Relaxed point defects in Mg2SeS (P-4m2)

Each is one defect in a periodic cell, named by the atoms that it adds and removes. Nearby atoms may have rearranged, and its site needn't be the most stable one. Unless it was free, the lattice is the bulk crystal's, which may come from another functional.

One interstitial H atom (HMg24S12Se12, charge +1), relaxed in r2SCAN:
49
Lattice="-4.1056 -8.2113 -5.7972 4.1056 -8.2113 5.7972 -8.2113 4.1056 5.7972" pbc="T T T"
S -6.341 -6.163 -2.835
Mg -2.056 -12.278 -1.593
Mg -2.035 -8.315 -1.456
Mg -6.178 -8.247 -1.494
Mg -6.185 -4.072 -1.517
Mg -2.042 -3.977 -1.429
Se -4.051 -12.346 0.019
Se -8.203 -8.212 0.043
Se -4.102 -8.197 -0.009
Se -8.219 -4.092 0.022
Se -4.123 -4.106 -0.003
Se 0.014 -4.111 0.036
Mg -0.896 -14.371 1.026
Mg -4.103 -10.261 1.512
Mg -0.044 -10.26 1.516
Mg -8.161 -6.151 1.531
Mg -4.085 -6.155 1.537
Mg 0.01 -6.169 1.543
Mg -4.032 -2.055 1.532
Mg 0.003 -2.059 1.545
Mg -7.946 -2.039 1.466
H -10.802 -1.966 2.033
S -6.143 -10.268 2.895
S -2.062 -10.251 2.901
S 2.012 -10.283 2.863
S -6.129 -6.165 2.919
S -2.034 -6.157 2.904
S 2.066 -6.167 2.917
S -10.243 -6.136 2.865
S -2.012 -2.067 2.926
S -6.039 -2.047 2.947
S -9.919 -2.024 3.054
Mg 2.023 -8.257 4.212
Mg -6.161 -12.278 4.29
Mg -6.124 -8.234 4.258
Mg -2.031 -8.196 4.273
Mg -6.102 -4.121 4.293
Mg -2.02 -4.122 4.295
Mg -6.139 0.001 4.323
Se -8.214 -8.204 5.772
Se -4.084 -8.208 5.798
Se 0.027 -8.192 5.82
Se 4.069 -8.234 5.786
Se -8.177 -4.104 5.797
Se -4.066 -4.114 5.82
Mg -4.135 -6.161 7.319
Mg -4.096 -2.063 7.332
Mg -0.187 -6.159 7.369
S -2.155 -6.151 8.771

One interstitial H atom (HMg48S24Se24, charge -1), relaxed in r2SCAN:
97
Lattice="8.2113 0 -11.5945 4.1056 12.3169 -5.7972 8.2113 4.1056 11.5945" pbc="T T T"
S 10.265 10.226 -14.475
Mg 10.232 8.172 -13.085
Mg 10.25 12.278 -13.109
Mg 14.391 12.299 -13.098
Se 12.323 8.22 -11.6
Se 8.202 12.274 -11.581
Se 12.319 12.314 -11.587
Se 8.221 0.142 -11.513
Se 8.223 8.076 -11.504
Mg 12.346 6.174 -10.071
Mg 8.2 10.196 -10.077
Mg 12.311 10.26 -10.066
Mg 16.422 14.424 -10.1
Mg 8.228 2.346 -9.893
Mg 8.223 5.87 -9.896
S 10.362 1.972 -8.694
H 8.204 4.109 -8.714
S 10.351 6.245 -8.689
S 6.15 10.307 -8.684
S 10.262 10.281 -8.696
S 14.364 10.257 -8.683
S 14.396 14.356 -8.675
Mg 6.459 4.106 -7.502
Mg 9.979 4.106 -7.504
Mg 10.283 8.244 -7.306
Mg 14.384 8.206 -7.304
Mg 6.146 8.256 -7.315
Mg 10.259 12.324 -7.326
Mg 14.385 12.31 -7.308
Mg 6.127 12.361 -7.292
Se 4.253 4.108 -5.896
Se 12.182 4.104 -5.885
Se 8.214 8.223 -5.793
Se 12.335 8.229 -5.774
Se 4.099 8.265 -5.788
Se 8.218 12.318 -5.806
Se 12.319 12.33 -5.8
Se 16.434 12.316 -5.792
Se 8.222 4.11 -5.636
Mg 4.138 2.08 -4.344
Mg 4.139 6.142 -4.349
Mg 12.297 6.114 -4.321
Mg 4.098 10.344 -4.283
Mg 8.204 10.279 -4.272
Mg 12.315 10.286 -4.266
Mg 16.44 10.259 -4.272
Mg 12.348 14.375 -4.259
Mg 16.438 14.37 -4.264
Mg 8.224 2.029 -4.228
Mg 8.217 6.192 -4.229
S 2.088 2.051 -2.95
S 6.15 2.05 -2.893
S 14.352 6.138 -2.938
S 2.097 6.165 -2.945
S 6.147 6.173 -2.889
S 10.283 6.178 -2.877
S 6.158 10.264 -2.897
S 10.259 10.282 -2.89
S 14.371 10.287 -2.915
S 14.394 14.354 -2.876
Mg 2.094 4.107 -1.588
Mg 14.345 8.205 -1.582
Mg 6.164 4.11 -1.532
Mg 10.273 4.107 -1.529
Mg 14.422 4.133 -1.482
Mg 6.15 8.22 -1.527
Mg 10.274 8.228 -1.511
Mg 10.266 12.339 -1.517
Mg 14.424 12.3 -1.469
Se 16.432 8.21 -0.173
Se 4.115 4.114 -0.003
Se 8.221 4.107 0.001
Se 12.321 4.091 -0.009
Se 8.21 8.215 0.003
Se 12.327 8.218 0.008
Se 8.231 12.315 0.031
Se 12.32 12.338 -0.005
Mg 4.146 2.051 1.516
Mg 12.302 6.141 1.518
Mg 8.217 6.16 1.531
Mg 8.21 10.261 1.542
Mg 12.3 10.288 1.523
Mg 12.316 14.385 1.529
S 6.19 2.066 2.9
S 14.303 6.072 2.9
S 6.178 6.161 2.908
S 10.26 6.156 2.906
S 10.256 10.269 2.911
S 14.302 10.353 2.902
S 10.263 14.403 2.902
Mg 6.093 4.111 4.298
Mg 10.262 4.102 4.284
Mg 10.343 8.212 4.293
Mg 10.271 12.339 4.267
Se 8.187 4.11 5.786
Se 8.249 8.214 5.789
Mg 8.218 6.161 7.315

One interstitial H atom (HMg48S24Se24, atomic moments summing to 0.5 μB), relaxed in r2SCAN:
97
Lattice="8.2113 0 -11.5945 4.1056 12.3169 -5.7972 8.2113 4.1056 11.5945" pbc="T T T"
S 10.26 10.251 -14.482
Mg 10.264 8.198 -13.108
Mg 10.259 12.299 -13.107
Mg 14.383 12.303 -13.109
Se 8.218 0.015 -11.58
Se 8.221 4.106 -11.609
Se 8.219 8.196 -11.576
Se 12.324 8.215 -11.595
Se 8.208 12.302 -11.588
Se 12.323 12.313 -11.598
Mg 12.338 6.168 -10.074
Mg 8.207 10.254 -10.061
Mg 12.318 10.262 -10.067
Mg 16.427 14.376 -10.073
Mg 8.219 2.079 -10.036
Mg 8.217 6.132 -10.033
S 10.296 2.031 -8.694
H 8.24 4.106 -8.658
S 10.295 6.182 -8.693
S 6.152 10.278 -8.686
S 10.267 10.269 -8.693
S 14.37 10.263 -8.693
S 14.373 14.368 -8.696
Mg 6.188 4.105 -7.355
Mg 10.247 4.106 -7.35
Mg 6.151 8.231 -7.311
Mg 10.276 8.227 -7.31
Mg 14.38 8.212 -7.315
Mg 6.16 12.332 -7.314
Mg 10.268 12.322 -7.324
Mg 14.375 12.316 -7.319
Se 4.128 4.105 -5.806
Se 8.217 4.104 -5.781
Se 12.308 4.104 -5.807
Se 8.214 8.218 -5.799
Se 12.329 8.219 -5.788
Se 8.221 12.315 -5.8
Se 12.32 12.32 -5.798
Se 16.426 12.317 -5.796
Mg 8.215 2.037 -4.269
Mg 4.114 2.053 -4.285
Mg 4.113 6.16 -4.286
Mg 8.215 6.174 -4.271
Mg 12.317 6.153 -4.281
Mg 4.102 10.275 -4.264
Mg 8.212 10.269 -4.27
Mg 12.324 10.272 -4.268
Mg 16.428 10.264 -4.275
Mg 12.334 14.369 -4.268
Mg 16.427 14.367 -4.27
S 2.061 2.06 -2.906
S 6.162 2.059 -2.899
S 2.061 6.154 -2.905
S 6.162 6.155 -2.901
S 10.267 6.157 -2.898
S 14.37 6.156 -2.902
S 6.161 10.259 -2.895
S 10.267 10.267 -2.897
S 14.378 10.264 -2.893
S 10.28 14.372 -2.9
S 14.382 14.364 -2.887
Mg 2.072 4.107 -1.529
Mg 6.163 4.107 -1.52
Mg 10.267 4.103 -1.523
Mg 14.379 4.112 -1.512
Mg 6.159 8.206 -1.526
Mg 10.266 8.212 -1.525
Mg 14.362 8.208 -1.527
Mg 10.268 12.321 -1.523
Mg 14.382 12.312 -1.508
Se 4.111 4.107 0.01
Se 8.217 4.104 0.003
Se 12.317 4.1 0
Se 8.212 8.21 -0.001
Se 12.317 8.212 0.005
Se 8.222 12.312 0.01
Se 12.318 12.322 0.001
Mg 4.13 2.046 1.52
Mg 8.215 6.159 1.525
Mg 12.309 6.152 1.52
Mg 8.211 10.259 1.53
Mg 12.306 10.272 1.521
Mg 12.317 14.374 1.526
S 14.353 6.131 2.902
S 6.168 6.16 2.904
S 10.264 6.156 2.901
S 10.262 10.266 2.902
S 14.351 10.29 2.903
S 10.267 14.38 2.902
Mg 6.156 4.106 4.277
Mg 10.264 4.104 4.279
Mg 10.281 8.211 4.275
Mg 10.265 12.323 4.273
Se 8.209 4.107 5.799
Se 8.227 8.212 5.798
Se 12.312 12.333 5.802
Mg 8.215 6.16 7.319

One interstitial Na atom (Mg24NaS12Se12, charge -1), relaxed in r2SCAN:
49
Lattice="-4.1056 -8.2113 -5.7972 4.1056 -8.2113 5.7972 -8.2113 4.1056 5.7972" pbc="T T T"
S -2.209 -10.36 -2.928
S -6.233 -6.196 -2.919
S -2.232 -6.085 -2.931
Mg -1.657 -8.222 -1.588
Mg -6.151 -4.121 -1.602
Mg -2.137 -12.314 -1.506
Mg -2.128 -4.122 -1.506
Mg -6.129 -8.182 -1.427
Se -8.241 -4.098 -0.257
Se -3.928 -8.216 -0.104
Se -0.039 -12.267 -0.048
Se -0.046 -4.152 -0.017
Se -4.165 -4.103 0.044
Se -8.149 -7.984 0.15
Se 0.053 -8.191 0.264
Na -10.291 -4.126 1.391
Mg -0.17 -14.286 1.464
Mg -4.104 -10.213 1.485
Mg -4.016 -6.233 1.501
Mg -0.178 -2.158 1.528
Mg -4.102 -2.011 1.54
Mg -0.013 -10.292 1.586
Mg -0.014 -6.111 1.638
Mg -8.048 -2.384 1.847
Mg -8.014 -5.82 1.851
S -6.201 -10.226 2.798
S -2.075 -10.261 2.896
S 2.039 -10.315 2.916
S -5.91 -6.318 3.001
S -2.052 -6.143 2.987
S -2.111 -2.034 2.974
S -5.976 -1.871 3.033
Mg -6.213 -12.3 4.041
Mg -6.488 -4.106 4.066
Mg 1.959 -8.214 4.155
Mg -2.127 -8.237 4.324
Mg -6.08 -8.318 4.351
Mg -2.185 -4.096 4.35
Mg -6.076 0.128 4.394
Se 3.994 -8.228 5.711
Se -0.009 -8.21 5.762
Se -4.281 -4.101 5.774
Se -0.071 -4.109 5.828
Se -4.095 -8.428 5.95
Mg -4.187 -6.217 7.229
Mg -4.159 -1.984 7.227
Mg -0.075 -6.178 7.319
S -2.145 -6.183 8.631
S -6.142 -2.01 8.714

One interstitial Na atom (Mg24NaS12Se12, atomic moments summing to 0.2 μB), loosely relaxed in r2SCAN:
49
Lattice="-4.1056 -8.2113 -5.7972 4.1056 -8.2113 5.7972 -8.2113 4.1056 5.7972" pbc="T T T"
S -2.164 -10.335 -2.899
S -6.221 -6.186 -2.898
S -2.173 -6.101 -2.908
Mg -6.126 -4.106 -1.59
Mg -2.123 -12.337 -1.496
Mg -6.162 -8.202 -1.46
Mg -1.875 -8.217 -1.468
Mg -2.11 -4.09 -1.509
Se -8.193 -4.102 -0.157
Se -0.033 -12.271 -0.033
Se -4.038 -8.211 -0.04
Se -0.035 -4.15 -0.024
Se -4.141 -4.101 0.027
Se -8.19 -8.09 0.095
Se 0.043 -8.199 0.156
Na -10.27 -4.117 1.436
Mg -0.149 -14.28 1.49
Mg -4.111 -10.235 1.512
Mg -4.051 -6.19 1.515
Mg -0.154 -2.162 1.527
Mg -4.103 -2.029 1.525
Mg -0.01 -10.274 1.568
Mg -0.013 -6.134 1.594
Mg -8.074 -6.031 1.706
Mg -8.092 -2.171 1.695
S -6.191 -10.241 2.845
S -2.069 -10.251 2.899
S 2.048 -10.285 2.905
S 2.057 -6.136 2.911
S -6.009 -6.253 2.967
S -2.055 -6.144 2.954
S -2.106 -2.047 2.957
S -6.044 -1.949 2.98
Mg -6.183 -12.311 4.109
Mg 1.973 -8.211 4.198
Mg -6.337 -4.106 4.159
Mg -6.118 -8.274 4.328
Mg -2.092 -8.216 4.303
Mg -2.137 -4.105 4.333
Mg -6.115 0.069 4.346
Se 4.015 -8.226 5.744
Se -0.008 -8.209 5.782
Se -4.229 -4.101 5.775
Se -0.056 -4.109 5.832
Se -4.101 -8.326 5.884
Mg -4.154 -6.179 7.263
Mg -0.054 -6.175 7.319
Mg -4.143 -2.027 7.27
S -2.113 -6.177 8.66

One interstitial Na atom (Mg48NaS24Se24, charge +1), relaxed in r2SCAN:
97
Lattice="8.2113 0 -11.5945 4.1056 12.3169 -5.7972 8.2113 4.1056 11.5945" pbc="T T T"
S 10.271 10.301 -14.501
Mg 10.276 8.273 -13.117
Mg 10.225 12.289 -13.052
Mg 14.363 12.312 -13.131
Se 8.233 4.063 -11.599
Se 8.224 8.166 -11.612
Se 12.321 8.201 -11.599
Se 12.317 12.317 -11.599
Se 8.176 12.305 -11.542
Mg 8.215 6.14 -10.062
Mg 12.31 6.16 -10.069
Mg 8.243 10.21 -10.097
Mg 12.322 10.257 -10.071
Mg 16.41 14.366 -10.074
Mg 7.976 2.05 -9.927
S 10.258 2.049 -8.774
S 10.263 6.15 -8.701
S 10.266 10.253 -8.693
S 14.369 10.258 -8.699
Mg 6.148 12.093 -7.458
Mg 6.115 4.117 -7.251
Mg 10.261 4.102 -7.334
Mg 6.164 8.133 -7.318
Mg 10.271 8.198 -7.319
Mg 14.37 8.206 -7.325
Mg 10.265 12.309 -7.327
Mg 14.352 12.316 -7.337
Se 8.214 4.093 -5.807
Se 12.311 4.092 -5.814
Se 8.212 8.204 -5.804
Se 12.321 8.2 -5.803
Se 8.177 12.34 -5.799
Se 12.305 12.309 -5.798
Se 16.407 12.344 -5.824
Mg 8.206 2.049 -4.272
Mg 12.311 6.148 -4.286
Mg 4.141 6.202 -4.306
Mg 8.222 6.15 -4.277
Mg 8.206 10.248 -4.277
Mg 12.317 10.25 -4.282
Mg 4.113 10.272 -4.27
Mg 16.378 10.295 -4.327
Mg 12.386 14.366 -4.29
Mg 16.431 14.377 -4.281
Mg 4.096 2.048 -4.238
S 18.468 10.398 -2.995
S 6.155 2.045 -2.892
S 10.255 2.052 -2.906
S 6.162 6.159 -2.901
S 10.267 6.151 -2.906
S 14.361 6.153 -2.901
S 6.16 10.264 -2.908
S 10.258 10.254 -2.917
S 14.369 10.251 -2.902
S 14.401 14.367 -2.885
S 2.044 2.052 -2.805
S 10.402 14.367 -2.805
Mg 2.049 4.323 -1.662
Mg 6.166 4.102 -1.536
Mg 10.26 4.102 -1.532
Mg 14.354 4.108 -1.536
Mg 6.167 8.215 -1.525
Mg 10.266 8.203 -1.534
Mg 14.357 8.2 -1.536
Mg 10.283 12.263 -1.496
Mg 14.378 12.304 -1.534
Se 0.018 0.035 -0.004
Na 2.046 2.049 0.013
Se 4.076 4.073 -0.004
Se 8.204 4.103 -0.004
Se 12.316 4.109 -0.005
Se 8.217 8.212 -0.008
Se 12.32 8.197 -0.005
Se 8.203 12.322 -0.019
Se 12.335 12.271 -0.002
Mg 8.194 6.161 1.514
Mg 12.233 6.153 1.516
Mg 12.309 10.234 1.533
Mg 8.203 10.264 1.512
Mg 12.272 14.326 1.487
Mg 4.325 2.05 1.663
S 14.365 14.224 2.811
S 6.148 6.15 2.893
S 10.222 6.154 2.917
S 14.371 10.209 2.894
S 10.254 10.258 2.895
S 10.255 14.372 2.896
S 14.218 6.152 3
Mg 6.189 4.143 4.32
Mg 10.258 4.101 4.283
Mg 10.242 8.214 4.278
Mg 10.252 12.313 4.259
Se 8.232 4.11 5.841
Se 8.203 8.202 5.814
Se 12.27 8.21 5.844
Se 12.317 12.351 5.772
Mg 8.207 6.165 7.348

One interstitial N atom (Mg24NS12Se12, charge -3), relaxed in r2SCAN:
49
Lattice="-4.1056 -8.2113 -5.7972 4.1056 -8.2113 5.7972 -8.2113 4.1056 5.7972" pbc="T T T"
Mg -4.033 -6.605 -3.993
N -4 -8.227 -2.913
S -6.332 -6.001 -2.936
Mg -5.634 -8.221 -1.839
Mg -2.4 -8.21 -1.803
Mg -1.95 -12.426 -1.507
Mg -6.181 -4.112 -1.52
Mg -1.942 -3.984 -1.459
Se -7.986 -8.238 -0.158
Se -0.143 -8.203 -0.073
Se -4.097 -12.285 -0.04
Se -8.235 -4.087 0.021
Se -4.104 -4.116 -0.021
Se 0.041 -12.528 0.099
Se -4.052 -8.17 0.32
Mg -0.057 -10.327 1.385
Mg -0.022 -6.09 1.395
Mg -8.086 -6.257 1.451
Mg -4.123 -2.071 1.501
Mg -8.165 -1.992 1.518
Mg -4.074 -10.274 1.569
Mg -4.055 -6.095 1.626
Mg 0.103 -1.637 1.805
S 1.972 -10.263 2.796
S -6.152 -10.274 2.876
S -2.012 -10.282 2.913
S -9.956 -6.396 2.912
S -1.972 -6.126 2.925
S -2.197 -2.227 2.857
S -6.139 -2.027 2.908
S -6.115 -6.121 2.963
S -10.023 -1.805 2.953
Mg 2.019 -8.205 4.108
Mg -6.15 -12.357 4.191
Mg -2.024 -8.205 4.196
Mg -6.206 -8.23 4.282
Mg -6.247 -4.068 4.306
Mg -2.082 -4.096 4.29
Mg -6.084 0.025 4.33
Se -4.068 -8.194 5.713
Se 0.007 -8.223 5.736
Se -4.149 -4.129 5.818
Se -8.115 0.199 5.887
Mg -4.079 -1.992 7.249
Mg -4.15 -6.189 7.319
Mg -0.02 -6.146 7.253
S -2.064 -6.208 8.615
S -6.18 -2.058 8.566
Se -4.144 -4.133 11.252

One interstitial N atom (Mg24NS12Se12, charge -1), loosely relaxed in r2SCAN:
49
Lattice="-4.1056 -8.2113 -5.7972 4.1056 -8.2113 5.7972 -8.2113 4.1056 5.7972" pbc="T T T"
S -2.119 -10.436 -2.933
S -6.093 -6.132 -2.915
Mg -2.014 -4.237 -1.796
Mg -6.186 -8.193 -1.564
Mg -2.096 -12.441 -1.547
Mg -6.181 -4.11 -1.482
Mg -2.129 -8.699 -1.248
Se -0.043 -12.277 -0.061
Se -4.038 -4.114 -0.1
Se -8.264 -4.005 0.011
Se 0.003 -16.337 0.065
Se 0.038 -8.355 0.123
Se -4.237 -8.292 0.094
Mg -0.048 -6.136 1.373
Mg -4.117 -2.052 1.43
Mg -8.28 -6.082 1.499
Mg -4.124 -6.125 1.465
Mg -0.038 -2.04 1.471
Mg 0.243 -14.229 1.594
Mg 0.06 -10.358 1.621
Mg -4.175 -10.324 1.604
Mg -8.483 -1.875 1.552
N -10.308 -1.432 2.417
S -6.204 -6.079 2.83
S -2.058 -6.122 2.822
S -6.176 -1.951 2.754
S -2.069 -10.288 2.903
S -6.25 -10.244 2.905
S -2.082 -2.03 2.855
S -9.617 -2.559 3.652
Mg -2.035 -8.177 4.2
Mg -6.196 -8.127 4.227
Mg -2.091 -4.085 4.224
Mg -6.322 -3.979 4.159
Mg -6.186 0.045 4.189
Mg -6.204 -12.293 4.288
Mg 2.095 -8.181 4.264
Se 0.014 -8.171 5.747
Se -4.097 -8.113 5.671
Se -4.184 -4.031 5.679
Se -8.228 0.074 5.712
Se -4.141 0.073 5.743
Se -0.042 -4.105 5.785
Mg -4.118 -6.085 7.223
Mg -4.146 -2.009 7.242
Mg 0.044 -6.15 7.318
S -2.055 -6.086 8.633
S -6.2 -2.086 8.61
S -6.083 -6.103 8.705

One interstitial N atom (Mg24NS12Se12, charge +1, atomic moments summing to 1.3 μB), loosely relaxed in r2SCAN:
49
Lattice="-4.1056 -8.2113 -5.7972 4.1056 -8.2113 5.7972 -8.2113 4.1056 5.7972" pbc="T T T"
S -2.144 -10.247 -2.854
S -6.18 -6.16 -2.95
S -2.145 -6.114 -2.887
Mg -2.145 -12.313 -1.465
Mg -6.182 -8.206 -1.542
Mg -2.104 -8.16 -1.513
Mg -2.035 -4.055 -1.528
Se -0.046 -12.27 0.004
Se -4.159 -8.16 -0.008
Se -0.04 -8.138 -0.029
Se -7.695 -4.644 -0.017
Se -4.089 -4.063 0.006
Se -0.013 -4.076 -0.003
N -8.91 -3.382 -0.003
Mg -0.03 -14.364 1.469
Mg -4.161 -10.204 1.511
Mg 0.005 -10.174 1.469
Mg -4.121 -6.136 1.526
Mg -0.029 -6.114 1.525
Mg -4.176 -1.99 1.51
Mg -0.076 -2.048 1.525
Mg -8.391 -1.943 1.467
Mg -8.279 -6.541 1.82
S -6.281 -2.027 2.808
S -6.202 -10.155 2.898
S -2.072 -10.173 2.852
S 2.014 -10.22 2.898
S -6.169 -6.133 2.933
S -2.082 -6.106 2.89
S 2.017 -6.114 2.911
S -2.127 -2.029 2.887
Mg -1.687 -12.262 3.952
Mg -6.224 0.029 4.227
Mg -6.254 -12.129 4.333
Mg -6.156 -8.159 4.343
Mg 1.993 -8.171 4.272
Mg -2.07 -8.136 4.273
Mg -2.117 -4.067 4.273
Mg -6.212 -4.03 4.256
Se -0.044 -8.151 5.806
Se 4.031 -8.21 5.81
Se -4.1 -8.104 5.817
Se -4.168 -4.076 5.786
Se -0.084 -4.056 5.825
Se -4.157 -0.038 5.761
Mg -0.069 -6.103 7.328
Mg -4.154 -2.069 7.326
Mg -4.107 -6.068 7.375
S -2.054 -6.031 8.789

One interstitial N atom (Mg24NS12Se12, charge +3), loosely relaxed in r2SCAN:
49
Lattice="-4.1056 -8.2113 -5.7972 4.1056 -8.2113 5.7972 -8.2113 4.1056 5.7972" pbc="T T T"
N -2.1 -6.456 -2.964
S -6.073 -6.021 -2.981
Mg -1.969 -12.616 -1.754
Mg -6.167 -8.143 -1.78
Mg -6.218 -4.009 -1.575
S -2.08 -6.595 -1.472
Mg -2.028 -3.297 -1.01
Mg -2.133 -9.925 -0.65
Se -0.22 -8.159 -0.262
Se -3.928 -8.049 -0.293
Se -3.98 -12.066 -0.122
Se -0.071 -12.191 0.017
Se -12.281 -4.072 0.026
Se -8.253 -4.087 -0.032
Se -4.168 -4.048 -0.024
Mg -8.151 -6.196 1.406
Mg 0.109 -14.35 1.537
Mg -0.059 -6.144 1.486
Mg -4.228 -1.961 1.534
Mg 0.1 -2.042 1.55
Mg -4.085 -6.07 1.553
Mg -8.335 -2.122 1.555
Mg -4.252 -10.238 1.673
Mg 0.059 -10.238 1.68
S -2.055 -2.025 2.745
S -2.099 -10.129 2.82
S -10.16 -6.386 2.832
S -6.145 -6.168 2.822
S -6.286 -10.19 2.895
S -2.046 -6.133 2.884
S -6.278 -2.008 2.881
Mg -6.145 -4.095 4.126
Mg -6.18 -12.292 4.227
Mg -2.046 -4.017 4.179
Mg -6.089 0.092 4.165
Mg -6.2 -8.134 4.274
Mg -2.126 -8.141 4.343
Mg 2.087 -8.106 4.291
Se -3.996 0.001 5.642
Se -4.115 -4.14 5.665
Se 0.004 -8.135 5.766
Se -8.121 0.013 5.762
Se -4.215 -8.259 5.864
Mg -4.092 -2.066 7.121
Mg 0.084 -6.025 7.234
Mg -4.022 -6.131 7.255
S -6.157 -2.212 8.471
S -1.973 -6.068 8.593
S -6.081 -6.019 8.667

One interstitial N atom (Mg24NS12Se12, charge -2, atomic moments summing to 0.7 μB), relaxed in r2SCAN:
49
Lattice="-4.1056 -8.2113 -5.7972 4.1056 -8.2113 5.7972 -8.2113 4.1056 5.7972" pbc="T T T"
Mg -4.047 -6.436 -3.898
N -4.029 -8.222 -2.913
S -6.35 -5.983 -2.94
Mg -5.819 -8.231 -1.927
Mg -2.263 -8.22 -1.887
Mg -1.932 -12.43 -1.476
Mg -6.211 -4.057 -1.541
Mg -1.93 -3.971 -1.422
Se -8.006 -8.246 -0.176
Se -0.097 -8.216 -0.1
Se -4.123 -4.117 -0.063
Se -8.222 -4.073 0.042
Se 0.059 -12.484 0.128
Se -4.072 -8.21 0.058
Mg -0.02 -10.284 1.427
Mg -8.069 -6.261 1.423
Mg 0.031 -6.14 1.418
Mg -4.104 -10.261 1.478
Mg -4.057 -6.162 1.491
Mg -4.155 -2.089 1.48
Mg -8.156 -1.975 1.516
Mg 0.095 -1.788 1.885
S -2 -6.176 2.85
S -2.207 -2.253 2.836
S -6.146 -10.27 2.874
S -2.055 -10.246 2.862
S 2.01 -10.22 2.873
S -9.954 -6.39 2.908
S -6.08 -6.168 2.902
S -6.144 -2.027 2.912
S -10.028 -1.805 2.97
Mg -2.02 -8.203 4.205
Mg 2.076 -8.189 4.248
Mg -2.108 -4.163 4.249
Mg -6.165 -12.317 4.272
Mg -6.187 -8.23 4.294
Mg -6.211 -4.106 4.261
Mg -6.106 0.028 4.331
Se -4.058 -8.178 5.734
Se -0.011 -4.092 5.714
Se -0.004 -8.207 5.775
Se -4.145 -4.14 5.803
Se -8.107 0.169 5.927
Mg -4.068 -2.011 7.235
Mg -4.151 -6.172 7.331
Mg -0.078 -6.116 7.267
S -6.127 -2.085 8.622
S -2.095 -6.159 8.677
Se -4.102 -4.1 11.507

One interstitial N atom (Mg24NS12Se12, atomic moments summing to 0.6 μB), loosely relaxed in r2SCAN:
49
Lattice="-4.1056 -8.2113 -5.7972 4.1056 -8.2113 5.7972 -8.2113 4.1056 5.7972" pbc="T T T"
Se -4.088 -8.152 -5.711
S -2.113 -10.456 -2.943
S -6.112 -6.123 -2.908
Mg -2.054 -4.154 -1.771
Mg -6.206 -8.199 -1.577
Mg -2.085 -12.46 -1.531
Mg -6.196 -4.089 -1.502
Mg -2.202 -8.812 -1.169
Se -4.048 -4.12 -0.12
Se -0.03 -12.278 -0.026
Se -8.25 -8.123 -0.047
Se -8.254 -3.975 0.011
Se -4.266 -8.254 0.103
Se 0.004 -8.305 0.054
Mg -0.043 -2.104 1.448
Mg -4.095 -2.046 1.422
Mg -0.028 -6.16 1.451
Mg -8.262 -6.068 1.492
Mg -4.127 -6.105 1.495
Mg -8.336 -1.833 1.493
Mg 0.144 -14.244 1.599
Mg -4.193 -10.301 1.616
Mg 0.023 -10.305 1.591
N -10.304 -1.535 2.474
S -6.203 -6.062 2.841
S -2.06 -6.115 2.842
S -2.07 -2.038 2.844
S -6.149 -1.943 2.766
S -2.076 -10.259 2.896
S -6.254 -10.221 2.926
S -9.631 -2.765 3.397
Mg -2.032 -8.166 4.215
Mg -6.201 -8.11 4.229
Mg -2.078 -4.073 4.237
Mg -6.255 -3.978 4.17
Mg -6.162 0.061 4.186
Mg -6.197 -12.271 4.292
Mg 2.1 -8.198 4.288
Se -4.105 -8.075 5.683
Se -4.165 -4.006 5.7
Se -8.254 -0.03 5.665
Se 0.014 -8.166 5.755
Se -0.029 -4.076 5.793
Mg -4.097 -6.047 7.232
Mg 0.028 -6.133 7.313
Mg -4.136 -1.986 7.255
S -2.058 -6.069 8.649
S -6.183 -2.106 8.631
S -6.105 -6.11 8.669

One interstitial N atom (Mg24NS12Se12, charge +2, atomic moments summing to 0.6 μB), loosely relaxed in r2SCAN:
49
Lattice="-4.1056 -8.2113 -5.7972 4.1056 -8.2113 5.7972 -8.2113 4.1056 5.7972" pbc="T T T"
S -6.118 -5.984 -2.982
Mg -6.16 -8.104 -1.767
Mg -2.018 -12.59 -1.727
S -2.11 -6.568 -1.704
Mg -6.244 -3.984 -1.548
Mg -2.052 -3.771 -1.136
Mg -1.902 -9.713 -0.757
Se -3.862 -7.965 -0.388
Se -4.007 -12.064 -0.126
Se -8.101 -8.217 -0.138
Se -0.087 -12.174 -0.043
Se -12.285 -4.057 0.032
Se -8.282 -4.072 -0.014
Se -4.232 -3.985 0.034
Mg -8.159 -6.187 1.408
Mg 0.036 -14.275 1.456
Mg -0.011 -6.227 1.515
Mg -4.077 -6.049 1.515
Mg -8.417 -2.075 1.545
Mg 0.032 -2.022 1.535
Mg -4.178 -10.232 1.633
Mg -4.257 -1.918 1.553
Mg 0.136 -10.259 1.697
N -10.45 -2.102 2.592
S -2.069 -10.136 2.839
S -10.189 -6.387 2.795
S -6.137 -6.159 2.808
S -2.09 -1.992 2.783
S -6.225 -10.187 2.866
S -2.046 -6.119 2.873
S -6.332 -2.019 2.903
Mg -6.192 -12.281 4.229
Mg -6.156 -4.115 4.2
Mg -2.046 -4.012 4.182
Mg -6.125 0.064 4.212
Mg 2.078 -8.229 4.332
Mg -6.202 -8.129 4.251
Mg -2.116 -8.13 4.318
Se -4.079 -4.139 5.697
Se -4.204 -8.235 5.828
Se -0.023 -8.099 5.782
Se -8.154 -4.218 5.836
Se -8.115 -0.016 5.85
Mg 0.036 -5.992 7.235
Mg -4.091 -2.072 7.165
Mg -4.048 -6.145 7.281
S -1.998 -6.087 8.63
S -6.12 -2.248 8.567
S -6.042 -6.191 8.774
